Relaxed crystal structures

Y2C3 (I-43d), relaxed in r2SCAN+rVV10:
{"group": "I-43d", "cell": {"a": 8.22}, "sites": [["Y", "16c", 0.0502, 0.0502, 0.0502], ["C", "24d", 0.2941, 0, 0.25]]}

KC8 (Fddd), relaxed in r2SCAN+rVV10:
{"group": "Fddd", "origin": 1, "cell": {"a": 4.948, "b": 8.571, "c": 21.012}, "sites": [["K", "8a", 0, 0, 0], ["C", "32h", -0.0002, 0.1667, 0.125], ["C", "32h", 0.5, 0.1667, 0.1236]]}

CsC8 (P6/mmm), relaxed in r2SCAN+rVV10:
{"group": "P6/mmm", "cell": {"a": 4.946, "c": 5.974}, "sites": [["Cs", "1a", 0, 0, 0], ["C", "2d", "1/3", "2/3", 0.5], ["C", "6m", 0.1665, 0.333, 0.5]]}

CsC7Te (R-3), relaxed in r2SCAN+rVV10:
{"group": "R-3", "cell": {"a": 6.494, "c": 28.411}, "sites": [["Cs", "6c", 0, 0, 0.1266], ["Te", "6c", 0, 0, 0.4513], ["C", "6c", 0, 0, 0.3327], ["C", "18f", 0.1906, 0.2383, -0.0001], ["C", "18f", 0.3812, 0.4764, -0.0002]]}

Cs2C13As3 (P-3), relaxed in r2SCAN+rVV10:
{"group": "P-3", "cell": {"a": 8.87, "c": 11.634}, "sites": [["Cs", "2c", 0, 0, 0.2333], ["Cs", "2d", "1/3", "2/3", 0.1579], ["As", "6g", 0.2684, -0.0002, 0], ["C", "2d", "1/3", "2/3", 0.4984], ["C", "6g", 0.1284, 0.1798, 0.4999], ["C", "6g", 0.2566, 0.3593, 0.4995], ["C", "6g", 0.436, 0.4104, 0.5002], ["C", "6g", 0.2051, 0.4873, 0.4988]]}

Cs2C14As3 (P-1), relaxed in r2SCAN+rVV10:
{"group": "P-1", "cell": {"a": 8.5, "b": 8.857, "c": 11.141, "alpha": 103.8, "beta": 68.84, "gamma": 103.98}, "sites": [["Cs", "2i", 0.0942, -0.0945, 0.1866], ["Cs", "2i", 0.5541, 0.4057, 0.1783], ["As", "2i", 0.2776, 0.9742, -0.1511], ["As", "2i", 0.2287, 0.2226, -0.0127], ["As", "2i", 0.9476, 0.2428, 0.1416], ["C", "2i", 0.1201, 0.1424, 0.4976], ["C", "2i", 0.3348, -0.0005, 0.4975], ["C", "2i", 0.5476, 0.8573, 0.4996], ["C", "2i", 0.761, 0.7146, 0.502], ["C", "2i", 0.9763, 0.5714, 0.5], ["C", "2i", 0.1909, 0.4283, 0.4982], ["C", "2i", 0.4049, 0.2853, 0.4998], ["C", "2i", 0.6176, 0.1434, 0.5031], ["C", "2i", 0.8317, 0.0006, 0.5027], ["C", "2i", 0.0481, 0.8568, 0.4994], ["C", "2i", 0.2635, 0.7138, 0.4962], ["C", "2i", 0.4763, 0.5715, 0.4994], ["C", "2i", 0.6897, 0.4288, 0.5024], ["C", "2i", 0.9036, 0.2863, 0.5022]]}

Cs2C14Te3 (P1), relaxed in r2SCAN+rVV10:
{"group": "P1", "cell": {"a": 6.499, "b": 6.506, "c": 10.894, "alpha": 88.98, "beta": 95.08, "gamma": 119.97}, "sites": [["Cs", "1a", 0.023, 0.9657, 0.281], ["Cs", "1a", 0.6299, 0.0716, 0.6538], ["Te", "1a", 0.6994, 0.3005, 0.3011], ["Te", "1a", -0.0345, 0.7365, 0.6336], ["Te", "1a", 0.0924, 0.5185, 0.4677], ["C", "1a", 0.1478, 0.1924, -0.0328], ["C", "1a", 0.4334, 0.0495, -0.0331], ["C", "1a", 0.719, 0.9064, -0.0324], ["C", "1a", 0.005, 0.7635, -0.0316], ["C", "1a", 0.2903, 0.6207, -0.0321], ["C", "1a", 0.5759, 0.4778, -0.0337], ["C", "1a", 0.8619, 0.3354, -0.0332], ["C", "1a", 0.7667, 0.7158, -0.0324], ["C", "1a", 0.4807, 0.8587, -0.0324], ["C", "1a", 0.1952, 0.0017, -0.0323], ["C", "1a", 0.9095, 0.1449, -0.0328], ["C", "1a", 0.6235, 0.2875, -0.0341], ["C", "1a", 0.3382, 0.4305, -0.0331], ["C", "1a", 0.0525, 0.5731, -0.0319]]}

Cs2C14Te3 (P1), relaxed in r2SCAN:
{"group": "P1", "cell": {"a": 6.505, "b": 6.511, "c": 11.403, "alpha": 89.63, "beta": 94.54, "gamma": 119.98}, "sites": [["Cs", "1a", 0.023, 0.9657, 0.285], ["Cs", "1a", 0.6281, 0.0735, 0.6585], ["Te", "1a", 0.6997, 0.3037, 0.308], ["Te", "1a", -0.0399, 0.7352, 0.635], ["Te", "1a", 0.0837, 0.5194, 0.4717], ["C", "1a", 0.1481, 0.1939, -0.0283], ["C", "1a", 0.4337, 0.0509, -0.0286], ["C", "1a", 0.7193, 0.9079, -0.0283], ["C", "1a", 0.0052, 0.765, -0.0276], ["C", "1a", 0.2906, 0.6222, -0.0281], ["C", "1a", 0.5764, 0.4793, -0.0289], ["C", "1a", 0.8622, 0.3368, -0.0288], ["C", "1a", 0.767, 0.7173, -0.0281], ["C", "1a", 0.481, 0.8602, -0.0283], ["C", "1a", 0.1956, 0.0031, -0.028], ["C", "1a", 0.9098, 0.1463, -0.0285], ["C", "1a", 0.624, 0.289, -0.0292], ["C", "1a", 0.3385, 0.4319, -0.0285], ["C", "1a", 0.0527, 0.5746, -0.028]]}

Hf4In2C3 (P-3m1), relaxed in r2SCAN+rVV10:
{"group": "P-3m1", "cell": {"a": 3.307, "c": 15.204}, "sites": [["C", "1a", 0, 0, 0], ["Hf", "2d", "1/3", "2/3", 0.0841], ["C", "2d", "1/3", "2/3", 0.8205], ["Hf", "2c", 0, 0, 0.2527], ["In", "2d", "1/3", "2/3", 0.4162]]}

Rb2C14Te3 (P1), relaxed in r2SCAN+rVV10:
{"group": "P1", "cell": {"a": 6.492, "b": 6.496, "c": 10.541, "alpha": 86.33, "beta": 98.33, "gamma": 119.97}, "sites": [["Rb", "1a", 0.023, 0.9657, 0.302], ["Rb", "1a", 0.5931, 0.1173, 0.6736], ["Te", "1a", 0.7174, 0.3051, 0.3251], ["Te", "1a", -0.0526, 0.7905, 0.6438], ["Te", "1a", 0.0848, 0.5288, 0.52], ["C", "1a", 0.1384, 0.2154, -0.0126], ["C", "1a", 0.4238, 0.0725, -0.013], ["C", "1a", 0.7095, 0.9294, -0.0129], ["C", "1a", -0.0042, 0.7865, -0.0108], ["C", "1a", 0.2808, 0.6437, -0.0125], ["C", "1a", 0.5664, 0.501, -0.0139], ["C", "1a", 0.8523, 0.3586, -0.014], ["C", "1a", 0.7573, 0.7388, -0.0122], ["C", "1a", 0.4711, 0.8817, -0.0128], ["C", "1a", 0.186, 0.0247, -0.0114], ["C", "1a", 0.9, 0.168, -0.0135], ["C", "1a", 0.6139, 0.3106, -0.0146], ["C", "1a", 0.3287, 0.4535, -0.0133], ["C", "1a", 0.0431, 0.5961, -0.0119]]}

Cs2C14Te3 (P-1), relaxed in r2SCAN+rVV10:
{"group": "P-1", "cell": {"a": 6.501, "b": 6.504, "c": 20.824, "alpha": 96.7, "beta": 85.94, "gamma": 119.91}, "sites": [["Cs", "2i", 0.7514, 0.6412, 0.2439], ["Cs", "2i", 0.2326, 0.8018, 0.4344], ["Te", "2i", 0.4257, 0.9793, 0.2556], ["Te", "2i", 0.5814, 0.4593, 0.4314], ["Te", "2i", 0.7716, 0.2153, 0.3463], ["C", "2i", 0.9242, 0.8133, 0.0809], ["C", "2i", 0.2101, 0.6705, 0.0809], ["C", "2i", 0.4954, 0.5275, 0.0811], ["C", "2i", 0.7813, 0.3844, 0.081], ["C", "2i", 0.067, 0.2419, 0.0813], ["C", "2i", 0.3527, 0.0987, 0.0809], ["C", "2i", 0.6384, 0.956, 0.0806], ["C", "2i", 0.543, 0.3368, 0.0811], ["C", "2i", 0.2573, 0.4799, 0.0813], ["C", "2i", 0.9718, 0.6227, 0.081], ["C", "2i", 0.6859, 0.7656, 0.0808], ["C", "2i", 0.4004, 0.9083, 0.0806], ["C", "2i", 0.1147, 0.0514, 0.0811], ["C", "2i", 0.8288, 0.1938, 0.081]]}

Cs2C14Te3 (P-1), relaxed in r2SCAN+rVV10:
{"group": "P-1", "cell": {"a": 6.489, "b": 11.27, "c": 10.972, "alpha": 78.45, "beta": 82.76, "gamma": 90.01}, "sites": [["Cs", "2i", 0.2231, 0.4874, 0.3217], ["Cs", "2i", 0.1363, 0.0131, 0.6773], ["Te", "2i", 0.3659, 0.1657, 0.3365], ["Te", "2i", 0.2819, 0.3362, 0.6653], ["Te", "2i", 0.5748, 0.2477, 0.5066], ["C", "2i", 0.8928, 0.155, -0.0005], ["C", "2i", 0.2502, 0.0833, 0.0008], ["C", "2i", 0.6073, 0.012, -0.0006], ["C", "2i", 0.4644, 0.4404, 0.0001], ["C", "2i", 0.8213, 0.3689, 0.0005], ["C", "2i", 0.1784, 0.2972, 0.0017], ["C", "2i", 0.5357, 0.2263, -0.0007], ["C", "2i", 0.3929, 0.6549, 0.0004], ["C", "2i", 0.7503, 0.5837, -0.0009], ["C", "2i", 0.1073, 0.5119, -0.0001], ["C", "2i", 0.9642, 0.9404, 0.0001], ["C", "2i", 0.3215, 0.8688, 0.0011], ["C", "2i", 0.6786, 0.7977, -0.0008], ["C", "2i", 0.0358, 0.7264, -0.001]]}

Cs2C14As3 (P-1), relaxed in r2SCAN+rVV10:
{"group": "P-1", "cell": {"a": 8.868, "b": 10.968, "c": 17.029, "alpha": 107.66, "beta": 103.92, "gamma": 91.01}, "sites": [["Cs", "2i", 0.0163, 0.1856, 0.2244], ["Cs", "2i", 0.0744, 0.8155, 0.3931], ["Cs", "2i", 0.3692, 0.1894, 0.8301], ["Cs", "2i", 0.4444, 0.1854, 0.4359], ["C", "2i", 0.0712, 0.4981, 0.1541], ["C", "2i", 0.071, 0.4985, 0.4046], ["C", "2i", 0.0714, 0.4991, 0.2377], ["C", "2i", 0.0714, 0.4993, 0.4881], ["C", "2i", 0.0715, 0.5001, 0.9882], ["C", "2i", 0.0719, 0.5005, 0.6548], ["C", "2i", 0.0718, 0.5003, 0.7383], ["C", "2i", 0.0715, 0.5013, 0.9051], ["C", "2i", 0.214, 0.4967, 0.1303], ["C", "2i", 0.2142, 0.4976, 0.2969], ["C", "2i", 0.2139, 0.4982, 0.0473], ["C", "2i", 0.2141, 0.4982, 0.3806], ["C", "2i", 0.2141, 0.499, 0.5475], ["C", "2i", 0.2147, 0.4989, 0.6308], ["C", "2i", 0.2148, 0.501, 0.7979], ["C", "2i", 0.2146, 0.5021, 0.8815], ["C", "2i", 0.3565, 0.4958, 0.1896], ["C", "2i", 0.3569, 0.4963, 0.2729], ["C", "2i", 0.3569, 0.4988, 0.0236], ["C", "2i", 0.3571, 0.4992, 0.4403], ["C", "2i", 0.3571, 0.5, 0.524], ["C", "2i", 0.3575, 0.5027, 0.9411], ["C", "2i", 0.3575, 0.4999, 0.6905], ["C", "2i", 0.3577, 0.5013, 0.774], ["C", "2i", 0.4993, 0.496, 0.0825], ["C", "2i", 0.4994, 0.496, 0.1659], ["C", "2i", 0.4997, 0.4983, 0.3327], ["C", "2i", 0.5, 0.4991, 0.4162], ["As", "2i", 0.1928, 0.9115, 0.6362], ["As", "2i", 0.2732, 0.9115, 0.2411], ["As", "2i", 0.3001, 0.0754, 0.5922], ["As", "2i", 0.3639, 0.8326, 0.7367], ["As", "2i", 0.383, 0.0688, 0.1934], ["As", "2i", 0.4424, 0.8317, 0.3407]]}

Cs2C14As3 (P-1), relaxed in r2SCAN+rVV10:
{"group": "P-1", "cell": {"a": 8.494, "b": 8.852, "c": 19.941, "alpha": 82.59, "beta": 97.37, "gamma": 103.99}, "sites": [["Cs", "2i", 0.519, 0.2822, 0.4397], ["Cs", "2i", 0.051, 0.5215, 0.2504], ["Cs", "2i", 0.9232, 0.7787, 0.4111], ["Cs", "2i", 0.5756, 0.9992, 0.2524], ["As", "2i", 0.3746, 0.3183, 0.2544], ["As", "2i", 0.1883, 0.4906, 0.4358], ["As", "2i", 0.5156, 0.5647, 0.2926], ["As", "2i", 0.0547, 0.2374, 0.3995], ["As", "2i", 0.3974, 0.6632, 0.3752], ["As", "2i", 0.1706, 0.1432, 0.3149], ["C", "2i", 0.1637, 0.5525, 0.0841], ["C", "2i", 0.3775, 0.4098, 0.0834], ["C", "2i", 0.592, 0.2668, 0.0849], ["C", "2i", 0.8068, 0.1236, 0.0858], ["C", "2i", 0.0209, 0.9808, 0.0857], ["C", "2i", 0.2351, 0.8381, 0.085], ["C", "2i", 0.4492, 0.695, 0.0846], ["C", "2i", 0.6634, 0.5522, 0.0854], ["C", "2i", 0.878, 0.4094, 0.0853], ["C", "2i", 0.0922, 0.2667, 0.0843], ["C", "2i", 0.306, 0.1241, 0.0842], ["C", "2i", 0.5206, 0.981, 0.0844], ["C", "2i", 0.7352, 0.8376, 0.086], ["C", "2i", 0.9494, 0.6951, 0.0854], ["C", "2i", 0.9735, 0.1237, 0.0855], ["C", "2i", 0.759, 0.2664, 0.0857], ["C", "2i", 0.5442, 0.4096, 0.0845], ["C", "2i", 0.3302, 0.5525, 0.0838], ["C", "2i", 0.1161, 0.6951, 0.0848], ["C", "2i", 0.902, 0.8378, 0.0861], ["C", "2i", 0.6877, -0.0193, 0.0855], ["C", "2i", 0.4728, 0.124, 0.0843], ["C", "2i", 0.2585, 0.267, 0.0835], ["C", "2i", 0.0447, 0.4094, 0.0845], ["C", "2i", 0.8302, 0.5521, 0.0855], ["C", "2i", 0.616, 0.6949, 0.0854], ["C", "2i", 0.4016, 0.8379, 0.0847], ["C", "2i", 0.1874, -0.0191, 0.0851]]}
